Relaxed crystal structures

CoMnF8 (Imm2), relaxed in r2SCAN+U:
{"group": "Imm2", "cell": {"a": 6.214, "b": 6.239, "c": 5.751}, "sites": [["Co", "2a", 0, 0, 0], ["Mn", "2b", 0, 0.5, 0.2458], ["F", "4c", 0.2958, 0, 0.5469], ["F", "4c", 0.2964, 0, 0.9999], ["F", "4d", 0, 0.2011, 0.2484], ["F", "4d", 0, 0.2012, 0.8043]]}
